Relaxed structures from a DFT study of perovskite SrTiO3 with 1 Zr for Ti in 4 formula units; (001) film at +3% biaxial strain

They can include metastable forms, forms that only their symmetry keeps from distorting, and reference structures, such as a clean host or a free molecule. Many lattices were held, and may come from another functional. Learned potentials proposed many of the starting structures, and made any amorphous part.

A crystal, started in the perovskite structure (12 O, 4 Sr, 3 Ti and 1 Zr atoms), relaxed in PBEsol while clamped as a (001) film:
20
Lattice="4.0657 4.0657 0 4.0657 -4.0657 0 -0.008 -0.0098 -7.7112" pbc="T T T"
O 4.146 -2.266 -6.066
O 2.168 -0.067 -6.056
Ti 6.036 -2.082 -5.89
Zr 6.056 1.977 -5.871
O 5.991 -0.183 -5.655
O 4.03 2.036 -5.661
O 2.36 -2.013 -3.857
Sr 3.945 0.013 -3.924
Sr 8.033 -0.003 -3.92
O 1.89 1.667 -3.919
O 6.101 -0.171 -2.216
O 4.129 1.934 -2.198
Ti 5.96 -1.999 -2.034
Ti 5.968 2.072 -2.017
O 4.136 -2.118 -1.805
O 2.021 -0.159 -1.816
O 5.981 1.616 -0.167
Sr 3.997 0.002 -0.147
Sr 8.042 -0.029 -0.146
O 2.284 2.09 -0.091

A crystal, started in the perovskite structure (12 O, 4 Sr, 3 Ti and 1 Zr atoms), relaxed in r2SCAN+rVV10 while clamped as a (001) film:
20
Lattice="4.0715 4.0715 0 4.0715 -4.0715 0 -0.006 -0.0084 -7.7285" pbc="T T T"
O 4.149 -2.177 -6.081
O 2.079 -0.06 -6.075
Ti 1.984 1.983 -5.89
Zr 6.067 1.975 -5.885
O 6.072 -0.18 -5.682
O 4.029 1.966 -5.689
O 2.342 -2.014 -3.868
Sr 3.975 -0.013 -3.92
Sr 8.065 -0.015 -3.918
O 1.892 1.69 -3.935
O 6.102 -0.17 -2.217
O 4.135 1.945 -2.202
Ti 5.975 -2.002 -2.026
Ti 5.977 2.072 -2.021
O 4.144 -2.127 -1.823
O 2.03 -0.159 -1.833
O 5.99 1.635 -0.171
Sr 4.002 -0.007 -0.13
Sr 8.065 -0.027 -0.131
O 2.278 2.089 -0.1

A crystal, started in the perovskite structure (12 O, 4 Sr, 3 Ti and 1 Zr atoms), relaxed in LDA while clamped as a (001) film:
20
Lattice="4.0254 4.0254 0 4.0254 -4.0254 0 -0.0002 -0.0151 -7.6406" pbc="T T T"
O 4.105 -2.24 -6.025
O 2.145 -0.061 -6.018
Zr 6.006 1.948 -5.818
Ti 1.966 1.952 -5.828
O 5.928 -0.18 -5.587
O 3.985 2.02 -5.6
Sr 3.92 0.006 -3.88
Sr 7.958 -0.009 -3.877
O 1.867 1.638 -3.887
O 2.352 -1.983 -3.822
O 6.03 -0.16 -2.21
O 4.079 1.925 -2.186
Ti 5.914 -1.989 -2.009
Ti 5.918 2.042 -1.999
O 4.087 -2.104 -1.784
O 2.007 -0.149 -1.792
O 5.912 1.584 -0.169
Sr 3.969 -0.018 -0.144
Sr 7.975 -0.033 -0.144
O 2.265 2.085 -0.095
